Relaxed structures from a DFT study of a single Cu adatom at an A step (with a square microfacet) of Cu(111)

They can include metastable forms and reference structures, such as a clean host or a free molecule. Learned potentials proposed many of the starting structures, and made any amorphous part.

A clean slab (Cu80), relaxed in r2SCAN+rVV10 with the first 40 atoms held:
80
Lattice="10.0709 0 0 0 10.3808 0 0 0 23.7" pbc="T T F"
Cu 0 1.221 2
Cu 2.518 1.221 2
Cu 5.035 1.221 2
Cu 7.553 1.221 2
Cu 1.259 9.465 2.432
Cu 3.777 9.465 2.432
Cu 6.294 9.465 2.432
Cu 8.812 9.465 2.432
Cu 0 7.328 2.864
Cu 2.518 7.328 2.864
Cu 5.035 7.328 2.864
Cu 7.553 7.328 2.864
Cu 1.259 5.19 3.295
Cu 3.777 5.19 3.295
Cu 6.294 5.19 3.295
Cu 8.812 5.19 3.295
Cu 0 3.053 3.727
Cu 2.518 3.053 3.727
Cu 5.035 3.053 3.727
Cu 7.553 3.053 3.727
Cu 1.259 0.916 4.159
Cu 3.777 0.916 4.159
Cu 6.294 0.916 4.159
Cu 8.812 0.916 4.159
Cu 0 9.16 4.591
Cu 2.518 9.16 4.591
Cu 5.035 9.16 4.591
Cu 7.553 9.16 4.591
Cu 1.259 7.022 5.022
Cu 3.777 7.022 5.022
Cu 6.294 7.022 5.022
Cu 8.812 7.022 5.022
Cu 0 4.885 5.454
Cu 2.518 4.885 5.454
Cu 5.035 4.885 5.454
Cu 7.553 4.885 5.454
Cu 1.259 2.748 5.886
Cu 3.777 2.748 5.886
Cu 6.294 2.748 5.886
Cu 8.812 2.748 5.886
Cu 0 0.599 6.312
Cu 2.518 0.599 6.312
Cu 5.035 0.599 6.312
Cu 7.553 0.599 6.312
Cu 1.259 8.851 6.75
Cu 3.777 8.851 6.75
Cu 6.294 8.851 6.75
Cu 8.812 8.851 6.75
Cu 0 6.708 7.164
Cu 2.518 6.708 7.164
Cu 5.035 6.708 7.164
Cu 7.553 6.708 7.164
Cu 1.259 4.566 7.593
Cu 3.777 4.566 7.593
Cu 6.294 4.566 7.593
Cu 8.812 4.566 7.593
Cu 0 2.402 8.014
Cu 2.518 2.402 8.014
Cu 5.035 2.402 8.014
Cu 7.553 2.402 8.014
Cu 1.259 0.264 8.515
Cu 3.777 0.264 8.515
Cu 6.294 0.264 8.515
Cu 8.812 0.264 8.515
Cu 0 8.521 8.892
Cu 2.518 8.521 8.892
Cu 5.035 8.521 8.892
Cu 7.553 8.521 8.892
Cu 1.259 6.404 9.304
Cu 3.777 6.404 9.304
Cu 6.294 6.404 9.304
Cu 8.812 6.404 9.304
Cu 0 4.3 9.738
Cu 2.518 4.3 9.738
Cu 5.035 4.3 9.738
Cu 7.553 4.3 9.738
Cu 1.259 2.206 10.081
Cu 3.777 2.206 10.081
Cu 6.294 2.206 10.081
Cu 8.812 2.206 10.081

A clean slab (Cu80), relaxed in PBEsol with the first 40 atoms held:
80
Lattice="10.08 0 0 0 10.3902 0 0 0 23.7213" pbc="T T F"
Cu 0 1.222 2.002
Cu 2.52 1.222 2.002
Cu 5.04 1.222 2.002
Cu 7.56 1.222 2.002
Cu 1.26 9.473 2.434
Cu 3.78 9.473 2.434
Cu 6.3 9.473 2.434
Cu 8.82 9.473 2.434
Cu 0 7.334 2.866
Cu 2.52 7.334 2.866
Cu 5.04 7.334 2.866
Cu 7.56 7.334 2.866
Cu 1.26 5.195 3.298
Cu 3.78 5.195 3.298
Cu 6.3 5.195 3.298
Cu 8.82 5.195 3.298
Cu 0 3.056 3.731
Cu 2.52 3.056 3.731
Cu 5.04 3.056 3.731
Cu 7.56 3.056 3.731
Cu 1.26 0.917 4.163
Cu 3.78 0.917 4.163
Cu 6.3 0.917 4.163
Cu 8.82 0.917 4.163
Cu 0 9.168 4.595
Cu 2.52 9.168 4.595
Cu 5.04 9.168 4.595
Cu 7.56 9.168 4.595
Cu 1.26 7.029 5.027
Cu 3.78 7.029 5.027
Cu 6.3 7.029 5.027
Cu 8.82 7.029 5.027
Cu 0 4.889 5.459
Cu 2.52 4.889 5.459
Cu 5.04 4.889 5.459
Cu 7.56 4.889 5.459
Cu 1.26 2.75 5.891
Cu 3.78 2.75 5.891
Cu 6.3 2.75 5.891
Cu 8.82 2.75 5.891
Cu 0 0.6 6.317
Cu 2.52 0.6 6.317
Cu 5.04 0.6 6.317
Cu 7.56 0.6 6.317
Cu 1.26 8.86 6.755
Cu 3.78 8.86 6.755
Cu 6.3 8.86 6.755
Cu 8.82 8.86 6.755
Cu 0 6.714 7.169
Cu 2.52 6.714 7.169
Cu 5.04 6.714 7.169
Cu 7.56 6.714 7.169
Cu 1.26 4.571 7.599
Cu 3.78 4.571 7.599
Cu 6.3 4.571 7.599
Cu 8.82 4.571 7.599
Cu 0 2.404 8.019
Cu 2.52 2.404 8.019
Cu 5.04 2.404 8.019
Cu 7.56 2.404 8.019
Cu 1.26 0.265 8.522
Cu 3.78 0.265 8.522
Cu 6.3 0.265 8.522
Cu 8.82 0.265 8.522
Cu 0 8.528 8.896
Cu 2.52 8.528 8.896
Cu 5.04 8.528 8.896
Cu 7.56 8.528 8.896
Cu 1.26 6.411 9.309
Cu 3.78 6.411 9.309
Cu 6.3 6.411 9.309
Cu 8.82 6.411 9.309
Cu 0 4.306 9.743
Cu 2.52 4.306 9.743
Cu 5.04 4.306 9.743
Cu 7.56 4.306 9.743
Cu 1.26 2.214 10.085
Cu 3.78 2.214 10.085
Cu 6.3 2.214 10.085
Cu 8.82 2.214 10.085

A clean slab (Cu80), relaxed in RPBE with the first 40 atoms held:
80
Lattice="10.3891 0 0 0 10.7089 0 0 0 24.4489" pbc="T T F"
Cu 0 1.26 2.063
Cu 2.597 1.26 2.063
Cu 5.195 1.26 2.063
Cu 7.792 1.26 2.063
Cu 1.299 9.764 2.509
Cu 3.896 9.764 2.509
Cu 6.493 9.764 2.509
Cu 9.091 9.764 2.509
Cu 0 7.559 2.954
Cu 2.597 7.559 2.954
Cu 5.195 7.559 2.954
Cu 7.792 7.559 2.954
Cu 1.299 5.354 3.4
Cu 3.896 5.354 3.4
Cu 6.493 5.354 3.4
Cu 9.091 5.354 3.4
Cu 0 3.15 3.845
Cu 2.597 3.15 3.845
Cu 5.195 3.15 3.845
Cu 7.792 3.15 3.845
Cu 1.299 0.945 4.29
Cu 3.896 0.945 4.29
Cu 6.493 0.945 4.29
Cu 9.091 0.945 4.29
Cu 0 9.449 4.736
Cu 2.597 9.449 4.736
Cu 5.195 9.449 4.736
Cu 7.792 9.449 4.736
Cu 1.299 7.244 5.181
Cu 3.896 7.244 5.181
Cu 6.493 7.244 5.181
Cu 9.091 7.244 5.181
Cu 0 5.04 5.627
Cu 2.597 5.04 5.627
Cu 5.195 5.04 5.627
Cu 7.792 5.04 5.627
Cu 1.299 2.835 6.072
Cu 3.896 2.835 6.072
Cu 6.493 2.835 6.072
Cu 9.091 2.835 6.072
Cu 0 0.618 6.505
Cu 2.597 0.618 6.505
Cu 5.195 0.618 6.505
Cu 7.792 0.618 6.505
Cu 1.299 9.131 6.956
Cu 3.896 9.131 6.956
Cu 6.493 9.131 6.956
Cu 9.091 9.131 6.956
Cu 0 6.917 7.383
Cu 2.597 6.917 7.383
Cu 5.195 6.917 7.383
Cu 7.792 6.917 7.383
Cu 1.299 4.707 7.829
Cu 3.896 4.707 7.829
Cu 6.493 4.707 7.829
Cu 9.091 4.707 7.829
Cu 0 2.471 8.266
Cu 2.597 2.471 8.266
Cu 5.195 2.471 8.266
Cu 7.792 2.471 8.266
Cu 1.299 0.27 8.776
Cu 3.896 0.27 8.776
Cu 6.493 0.27 8.776
Cu 9.091 0.27 8.776
Cu 0 8.787 9.159
Cu 2.597 8.787 9.159
Cu 5.195 8.787 9.159
Cu 7.792 8.787 9.159
Cu 1.299 6.605 9.589
Cu 3.896 6.605 9.589
Cu 6.493 6.605 9.589
Cu 9.091 6.605 9.589
Cu 0 4.44 10.042
Cu 2.597 4.44 10.042
Cu 5.195 4.44 10.042
Cu 7.792 4.44 10.042
Cu 1.299 2.286 10.396
Cu 3.896 2.286 10.396
Cu 6.493 2.286 10.396
Cu 9.091 2.286 10.396
